Relaxed surfaces of In2TiO5 (Pnma)

Miller indices refer to the conventional cell with roughly a = 7.3 Å, b = 3.5 Å, c = 15.0 Å. A slab's termination, or an adsorbate's site, needn't be the most stable one. Unless it was free, the lattice is the bulk crystal's, which may come from another functional.

A (101) slab (16 In, 40 O and 8 Ti atoms), relaxed in r2SCAN:
64
Lattice="3.5002 0 0 0 16.63 0 0 0 27.5233" pbc="T T F"
O 2.625 4.634 6.975
O 0.875 6.851 7.333
Ti 0.875 5.065 7.482
O 0.875 9.471 7.489
In 2.625 8.28 7.702
O 2.625 11.53 7.941
Ti 0.875 11.229 8.492
O 0.875 15.569 8.886
O 2.625 1.973 9.048
O 0.875 4.788 9.313
O 0.875 12.961 9.522
In 2.625 14.479 9.451
In 0.875 0.887 9.704
O 2.625 7.689 9.75
O 0.875 10.289 10.064
In 2.625 3.593 10.379
In 0.875 6.567 10.665
O 2.625 16.584 10.921
In 2.625 9.428 11.073
O 0.875 2.597 11.223
O 2.625 5.499 11.442
O 2.625 13.941 11.551
In 0.875 12.616 11.7
O 0.875 8.315 11.97
O 2.625 11.262 12.097
Ti 2.625 15.747 12.527
O 0.875 15.446 12.99
In 0.875 2.142 13.278
O 2.625 3.54 13.356
O 0.875 5.888 13.452
O 2.625 0.837 13.584
Ti 2.625 5.31 13.559
O 0.875 12.609 13.94
Ti 0.875 8.135 13.964
O 2.625 7.557 14.071
O 0.875 9.905 14.167
In 2.625 11.303 14.246
O 2.625 14.63 14.534
Ti 0.875 14.329 14.997
O 0.875 2.183 15.427
O 2.625 5.131 15.553
In 2.625 0.83 15.824
O 0.875 16.134 15.972
O 0.875 7.947 16.082
O 2.625 10.848 16.3
In 0.875 4.018 16.45
O 0.875 13.491 16.603
In 2.625 6.878 16.858
In 0.875 9.852 17.144
O 2.625 3.156 17.459
O 0.875 5.756 17.774
In 2.625 12.559 17.819
O 2.625 0.484 18.002
In 0.875 15.597 18.072
O 2.625 8.658 18.21
O 0.875 11.472 18.475
O 2.625 14.507 18.637
Ti 2.625 2.216 19.032
O 0.875 1.915 19.582
In 0.875 5.166 19.822
O 2.625 3.974 20.034
Ti 2.625 8.38 20.041
O 2.625 6.594 20.19
O 0.875 8.811 20.548

A (100) slab (16 In, 40 O and 8 Ti atoms), relaxed in r2SCAN:
64
Lattice="3.5002 0 0 0 14.9532 0 0 0 31.0226" pbc="T T F"
O 2.625 2.425 7.39
In 0.875 3.549 7.776
O 2.625 5.01 8.111
O 0.875 14.941 8.968
In 2.625 1.156 9.181
O 0.875 6.853 9.315
Ti 2.625 6.241 9.439
O 0.875 2.668 9.681
O 2.625 8.242 10.327
O 2.625 12.47 10.494
In 0.875 13.673 10.638
Ti 0.875 8.438 10.944
O 2.625 5.264 11.009
O 2.625 0.156 11.25
In 0.875 3.758 11.411
O 0.875 10.104 11.552
O 2.625 2.747 12.11
In 2.625 11.338 12.22
O 0.875 7.461 12.507
O 0.875 12.665 12.801
Ti 2.625 1.079 12.878
In 2.625 6.052 13.206
O 0.875 0.705 13.314
O 0.875 4.804 13.267
O 2.625 10.127 13.971
O 2.625 14.277 14.283
In 0.875 8.73 14.405
Ti 0.875 13.742 14.36
O 2.625 2.26 14.743
O 2.625 7.469 14.748
In 0.875 3.543 15.049
O 2.625 4.871 15.445
O 0.875 12.347 15.577
In 2.625 11.019 15.973
O 0.875 9.736 16.28
O 0.875 14.945 16.274
In 2.625 1.253 16.617
Ti 2.625 6.266 16.663
O 0.875 6.801 16.74
O 0.875 2.65 17.052
O 2.625 8.182 17.709
O 2.625 12.281 17.756
In 0.875 13.528 17.816
Ti 0.875 8.556 18.145
O 2.625 5.189 18.222
O 2.625 14.938 18.516
In 0.875 3.861 18.803
O 0.875 10.224 18.912
O 2.625 2.628 19.471
In 2.625 11.235 19.612
O 0.875 7.633 19.772
O 0.875 12.74 20.014
Ti 2.625 0.961 20.079
In 2.625 6.196 20.384
O 0.875 4.994 20.529
O 0.875 0.766 20.696
O 2.625 10.144 21.341
Ti 0.875 13.717 21.584
O 2.625 14.33 21.708
In 0.875 8.633 21.842
O 2.625 7.464 22.055
O 0.875 12.487 22.912
In 2.625 11.025 23.247
O 0.875 9.901 23.633

A (013) slab (32 In, 80 O and 16 Ti atoms), relaxed in r2SCAN:
128
Lattice="7.2774 0 0 0 18.2719 0 0 0 25.5059" pbc="T T F"
O 3.284 3.096 7.263
O 0.355 12.232 7.263
O 1.897 0.243 7.614
O 1.742 9.378 7.614
O 6.113 3.513 7.791
O 4.803 12.649 7.791
O 0.397 6.622 7.908
O 3.241 15.757 7.908
O 4.661 0.592 8.006
O 6.256 9.728 8.006
Ti 2.929 1.527 8.268
Ti 4.353 4.212 8.299
Ti 0.71 10.663 8.268
Ti 6.564 13.348 8.299
In 6.502 1.504 8.548
In 2.207 7.505 8.52
In 4.414 10.64 8.548
In 1.432 16.641 8.52
In 0.528 4.587 8.556
In 3.11 13.723 8.556
In 6.037 7.682 8.667
In 4.88 16.818 8.667
O 2.66 5.343 8.878
O 0.979 14.479 8.878
O 1.092 2.492 9.051
O 4.038 8.453 9.064
O 2.546 11.628 9.051
O 6.878 17.589 9.064
O 5.355 5.689 9.183
O 5.561 14.824 9.183
O 4.175 3.085 9.616
O 6.741 12.221 9.616
O 3.004 0.926 10.108
O 0.635 10.062 10.108
O 1.727 7.403 10.6
O 1.912 16.539 10.6
O 6.177 1.55 10.697
O 0.43 4.642 10.732
O 4.739 10.686 10.697
O 3.209 13.778 10.732
O 6.317 7.812 10.812
O 4.599 16.948 10.812
In 2.401 5.419 11.192
In 1.238 14.555 11.192
In 0.793 2.499 11.279
Ti 4.435 2.458 11.339
In 4.322 8.587 11.328
In 2.846 11.635 11.279
Ti 6.481 11.594 11.339
In 6.595 17.723 11.328
In 5.963 5.668 11.351
Ti 0.752 8.773 11.356
In 4.953 14.804 11.351
Ti 2.887 17.909 11.356
O 2.71 3.329 11.887
O 0.929 12.465 11.887
O 1.132 0.452 12.021
O 4.075 6.466 11.961
O 2.507 9.588 12.021
O 6.841 15.602 11.961
O 5.379 3.713 12.191
O 5.537 12.849 12.191
O 4.13 1.019 12.378
O 6.786 10.155 12.378
O 0.491 8.116 13.128
O 3.148 17.252 13.128
O 1.74 5.423 13.314
O 1.898 14.559 13.314
O 0.436 2.67 13.545
O 4.771 8.684 13.485
O 3.202 11.806 13.545
O 6.145 17.82 13.485
O 6.348 5.807 13.619
O 4.568 14.943 13.619
Ti 4.39 0.363 14.15
In 0.683 0.549 14.178
In 2.324 3.468 14.155
In 4.432 6.637 14.227
Ti 0.797 6.678 14.167
Ti 6.526 9.498 14.15
In 2.956 9.685 14.178
In 1.315 12.604 14.155
Ti 2.842 15.814 14.167
In 6.484 15.773 14.227
In 6.04 3.717 14.314
In 4.876 12.853 14.314
O 2.679 1.324 14.694
O 0.96 10.46 14.694
O 4.068 4.494 14.774
O 2.539 7.586 14.809
O 6.848 13.63 14.774
O 1.1 16.721 14.809
O 5.365 1.733 14.906
O 5.551 10.869 14.906
O 6.642 8.21 15.398
O 4.274 17.346 15.398
O 0.536 6.051 15.89
O 3.102 15.187 15.89
O 1.716 3.447 16.323
O 1.923 12.583 16.323
O 0.399 0.682 16.442
O 3.24 9.818 16.442
O 4.731 6.644 16.455
O 6.185 15.78 16.455
O 6.299 3.793 16.628
O 4.618 12.929 16.628
In 2.398 1.454 16.839
In 1.241 10.59 16.839
In 5.846 1.631 16.986
In 4.167 4.549 16.95
In 2.863 7.632 16.957
In 5.07 10.767 16.986
In 6.749 13.685 16.95
In 0.775 16.768 16.957
Ti 0.714 4.924 17.207
Ti 6.568 7.609 17.238
Ti 2.925 14.06 17.207
Ti 4.348 16.745 17.238
O 1.022 8.544 17.5
O 2.617 17.68 17.5
O 4.036 2.514 17.598
O 6.88 11.65 17.598
O 2.475 5.623 17.715
O 1.164 14.759 17.715
O 5.536 8.893 17.892
O 5.38 18.029 17.892
O 6.923 6.04 18.243
O 3.993 15.176 18.243

A (203) slab (32 In, 80 O and 16 Ti atoms), relaxed in r2SCAN:
128
Lattice="3.5002 0 0 0 37.0275 0 0 0 26.5936" pbc="T T F"
O 2.625 36.589 7.553
O 2.625 27.117 7.762
O 0.875 11.721 8.039
O 2.625 21.089 7.989
O 0.875 24.032 7.99
O 2.625 13.818 8.225
O 2.625 33.469 8.163
O 0.875 8.994 8.443
O 0.875 18.123 8.44
In 2.625 10.742 8.479
O 0.875 4.857 8.553
In 0.875 26.002 8.572
O 2.625 6.7 8.695
O 2.625 2.673 8.802
Ti 0.875 13.804 8.849
In 0.875 20.234 8.848
In 2.625 23.041 8.798
In 0.875 32.536 8.795
Ti 2.625 35.458 8.804
In 2.625 28.799 8.902
Ti 0.875 7.344 8.997
Ti 2.625 4.505 9.053
In 0.875 1.284 9.191
In 2.625 17.234 9.205
O 2.625 30.876 9.168
O 0.875 15.609 9.511
O 0.875 35.094 9.46
O 0.875 28.158 9.824
O 2.625 0.206 9.949
O 2.625 25.354 9.866
O 0.875 22.148 10.013
O 2.625 19.457 10.229
O 0.875 13.037 10.492
O 2.625 10.449 10.574
O 2.625 4.722 10.902
O 0.875 7.493 10.866
O 0.875 32.528 10.918
O 2.625 34.586 11.204
O 0.875 1.875 11.327
O 2.625 16.988 11.335
In 2.625 31.242 11.386
In 0.875 9.659 11.634
Ti 0.875 34.505 11.621
In 2.625 12.465 11.723
Ti 2.625 25.342 11.734
O 2.625 27.718 11.745
In 0.875 15.76 11.757
O 0.875 26.004 11.937
Ti 0.875 28.099 11.856
O 0.875 30.011 11.852
In 2.625 0.645 12.008
Ti 2.625 19.02 11.974
O 2.625 23.582 11.991
In 0.875 3.786 12.115
In 0.875 22.169 12.078
In 2.625 6.701 12.183
O 2.625 14.464 12.373
O 0.875 18.706 12.447
O 0.875 36.339 12.424
O 2.625 20.893 12.643
O 2.625 8.749 12.72
O 0.875 11.492 12.673
O 0.875 5.71 12.997
O 2.625 3.234 13.242
O 0.875 33.793 13.351
O 2.625 31.318 13.596
O 2.625 25.536 13.921
O 0.875 28.279 13.873
O 0.875 16.134 13.95
O 2.625 18.322 14.146
O 2.625 0.689 14.169
O 0.875 22.564 14.221
In 0.875 30.327 14.41
In 2.625 14.859 14.515
In 2.625 33.242 14.479
O 0.875 13.446 14.603
Ti 0.875 18.007 14.619
In 0.875 36.382 14.586
O 2.625 7.016 14.741
Ti 2.625 8.928 14.737
O 2.625 11.024 14.657
O 0.875 9.31 14.848
In 2.625 21.268 14.836
Ti 0.875 11.686 14.86
In 0.875 24.562 14.871
Ti 2.625 2.523 14.972
In 2.625 27.369 14.96
In 0.875 5.785 15.208
O 0.875 20.04 15.259
O 2.625 35.153 15.266
O 0.875 2.441 15.39
O 2.625 4.5 15.675
O 2.625 29.534 15.728
O 0.875 32.305 15.692
O 0.875 26.578 16.02
O 2.625 23.99 16.101
O 0.875 17.571 16.364
O 2.625 14.88 16.58
O 0.875 36.822 16.644
O 0.875 11.674 16.727
O 2.625 8.87 16.77
O 2.625 1.933 17.134
O 2.625 21.419 17.082
O 0.875 6.152 17.426
In 0.875 19.793 17.388
In 2.625 35.743 17.403
Ti 0.875 32.523 17.541
Ti 2.625 29.684 17.597
In 0.875 8.228 17.691
In 2.625 16.793 17.745
Ti 2.625 23.224 17.745
Ti 0.875 1.57 17.79
In 2.625 4.492 17.799
In 0.875 13.986 17.795
O 0.875 34.355 17.792
O 0.875 30.328 17.899
In 2.625 11.026 18.021
O 2.625 32.17 18.041
In 0.875 26.285 18.115
O 2.625 18.904 18.154
O 2.625 28.034 18.151
O 0.875 3.558 18.431
O 0.875 23.21 18.369
O 2.625 12.996 18.603
O 0.875 15.939 18.604
O 2.625 25.307 18.555
O 0.875 9.911 18.831
O 0.875 0.439 19.041
